Relaxed surfaces of Mn9Pt2B8 (Pbam)

Miller indices refer to the conventional cell with roughly a = 11.3 Å, b = 11.1 Å, c = 3.0 Å. A slab's termination, or an adsorbate's site, needn't be the most stable one. Unless it was free, the lattice is the bulk crystal's, which may come from another functional.

A (100) slab with B8Mn7Pt4 beyond the crystal's formula (B48Mn52Pt14), relaxed in r2SCAN:
114
Lattice="3.0073 0 0 0 22.0351 0 0 0 32.2059" pbc="T T F"
Pt 0 20.748 7.314
Mn 0 16.445 7.393
Mn 1.504 18.61 7.722
Pt 0 1.357 8.174
Pt 0 12.336 8.185
B 1.504 16.323 9.052
B 0 19.752 9.162
B 1.504 2.148 9.301
B 0 8.861 9.273
B 1.504 5.323 9.371
Mn 1.504 10.418 9.356
B 1.504 12.945 9.408
Mn 1.504 21.517 9.405
Mn 0 3.905 9.494
Mn 0 14.809 9.5
B 1.504 8.312 9.77
Mn 0 6.69 9.898
Mn 0 17.681 9.91
B 1.504 19.338 9.927
Mn 0 1.223 10.948
B 1.504 2.864 10.891
B 1.504 13.812 10.9
Mn 0 12.138 10.979
Mn 0 20.303 11.323
B 1.504 7.492 11.411
Mn 0 9.211 11.385
Mn 1.504 15.979 11.441
B 1.504 18.473 11.43
Mn 1.504 4.994 11.535
B 0 3.304 11.676
B 0 14.263 11.674
B 1.504 21.838 11.746
B 1.504 10.743 11.796
Pt 0 6.875 12.809
Pt 0 17.871 12.792
Mn 1.504 2.025 13.015
Mn 1.504 13.01 13.029
Mn 0 0.007 13.254
Mn 0 10.998 13.295
Mn 1.504 20.026 13.498
Mn 1.504 9 13.551
Pt 0 4.175 13.732
Pt 0 15.164 13.719
B 1.504 0.205 14.745
B 1.504 11.212 14.782
B 0 18.753 14.822
B 0 7.745 14.859
B 1.504 3.554 15.084
Mn 1.504 6.048 15.099
B 1.504 14.551 15.08
Mn 1.504 17.049 15.083
Mn 0 1.743 15.186
Mn 0 12.754 15.208
B 1.504 8.189 15.636
Mn 0 9.822 15.631
B 1.504 19.205 15.591
Mn 0 20.845 15.582
B 1.504 2.683 16.583
Mn 0 4.318 16.598
B 1.504 13.693 16.6
Mn 0 15.332 16.599
Mn 0 7.246 17.021
Mn 0 18.268 16.995
Mn 1.504 0.535 17.101
B 1.504 9.049 17.149
Mn 1.504 11.545 17.127
B 1.504 20.073 17.097
B 0 2.235 17.354
B 1.504 5.706 17.446
B 0 13.245 17.374
B 1.504 16.728 17.438
Pt 0 9.664 18.507
Pt 0 20.694 18.451
Mn 1.504 3.49 18.67
Mn 1.504 14.519 18.692
Mn 0 5.49 18.931
Mn 0 16.532 18.932
Mn 1.504 7.505 19.195
Mn 1.504 18.547 19.171
Pt 0 1.36 19.396
Pt 0 12.368 19.413
B 1.504 5.234 20.43
B 1.504 16.328 20.44
B 0 8.756 20.549
B 0 19.826 20.51
Mn 1.504 21.514 20.656
B 1.504 1.98 20.795
Mn 0 3.697 20.832
Mn 1.504 10.474 20.776
B 1.504 12.967 20.774
Mn 0 14.796 20.87
Mn 0 6.63 21.244
Mn 0 17.747 21.239
B 1.504 8.306 21.322
B 1.504 19.386 21.295
Mn 0 1.173 22.303
Mn 0 12.179 22.298
B 1.504 13.836 22.273
B 1.504 2.793 22.442
Mn 0 9.305 22.72
Mn 0 20.425 22.694
B 1.504 7.441 22.816
Mn 1.504 16.013 22.786
B 1.504 21.841 22.822
B 0 3.341 22.942
Mn 1.504 4.9 22.865
B 1.504 18.67 22.885
B 0 14.253 23.035
B 1.504 10.822 23.161
Pt 0 6.823 24.034
Pt 0 17.886 24.017
Mn 1.504 13.113 24.479
Mn 0 10.952 24.819
Pt 0 15.249 24.882

A (100) slab with B8Mn3 beyond the crystal's formula (B48Mn48Pt10, net moment 0.2 μB), relaxed in r2SCAN:
106
Lattice="3.0073 0 0 0 22.0351 0 0 0 30.3638" pbc="T T F"
Pt 0 12.311 7.263
B 0 8.771 8.343
B 0 20.087 8.338
Mn 1.504 10.348 8.389
B 1.504 13.058 8.396
B 1.504 16.413 8.415
B 1.504 5.121 8.486
Mn 0 14.976 8.48
Mn 1.504 21.661 8.512
Mn 0 3.663 8.615
B 1.504 1.796 8.726
B 1.504 19.506 8.823
Mn 0 6.547 8.94
B 1.504 8.229 8.853
Mn 0 17.816 8.901
B 1.504 13.856 9.915
Mn 0 1.261 10.014
Mn 0 12.152 10.009
B 1.504 2.816 10.09
Mn 0 9.182 10.449
B 1.504 18.628 10.446
B 1.504 7.42 10.48
Mn 0 20.34 10.457
Mn 1.504 16.025 10.554
Mn 1.504 4.921 10.652
B 0 14.296 10.689
B 1.504 10.739 10.822
B 0 3.254 10.862
B 1.504 21.88 10.933
Pt 0 17.919 11.803
Pt 0 6.836 11.884
Mn 1.504 13.02 12.058
Mn 1.504 2.001 12.181
Mn 0 10.99 12.332
Mn 0 0.029 12.395
Mn 1.504 8.976 12.614
Mn 1.504 20.053 12.588
Pt 0 15.18 12.755
Pt 0 4.167 12.887
B 1.504 11.202 13.825
B 1.504 0.219 13.892
B 0 7.731 13.942
B 0 18.777 13.862
B 1.504 14.548 14.11
Mn 1.504 17.068 14.093
B 1.504 3.541 14.233
Mn 1.504 6.04 14.216
Mn 0 12.743 14.245
Mn 0 1.752 14.336
B 1.504 19.21 14.644
B 1.504 8.186 14.716
Mn 0 9.822 14.688
Mn 0 20.847 14.68
B 1.504 13.7 15.631
Mn 0 15.336 15.616
B 1.504 2.678 15.737
Mn 0 4.314 15.743
Mn 0 18.264 16.017
Mn 0 7.248 16.131
Mn 1.504 0.534 16.226
B 1.504 9.069 16.214
Mn 1.504 11.557 16.191
B 1.504 20.038 16.17
B 0 13.262 16.413
B 1.504 16.728 16.436
B 0 2.229 16.511
B 1.504 5.709 16.578
Pt 0 20.688 17.51
Pt 0 9.678 17.575
Mn 1.504 14.532 17.708
Mn 1.504 3.477 17.819
Mn 0 16.538 17.934
Mn 0 5.496 18.07
Mn 1.504 18.509 18.18
Mn 1.504 7.529 18.309
Pt 0 12.408 18.482
Pt 0 1.326 18.557
B 1.504 16.353 19.397
B 0 19.762 19.517
B 1.504 5.245 19.583
B 0 8.805 19.653
Mn 1.504 21.43 19.75
Mn 1.504 10.533 19.771
B 1.504 1.922 19.945
B 1.504 13.093 19.861
Mn 0 14.805 19.857
Mn 0 3.695 19.967
Mn 0 17.759 20.335
B 1.504 19.316 20.282
Mn 0 6.673 20.375
B 1.504 8.374 20.439
Mn 0 12.309 21.393
Mn 0 1.024 21.493
B 1.504 13.973 21.494
B 1.504 2.731 21.56
B 1.504 18.285 21.633
Mn 0 9.496 21.845
Mn 1.504 16.119 21.825
Mn 0 20.15 21.769
B 1.504 10.924 21.914
B 1.504 21.617 21.912
Mn 1.504 4.857 22.021
B 1.504 7.603 21.976
B 0 14.549 21.979
B 0 3.278 22.07
Pt 0 6.845 23.105
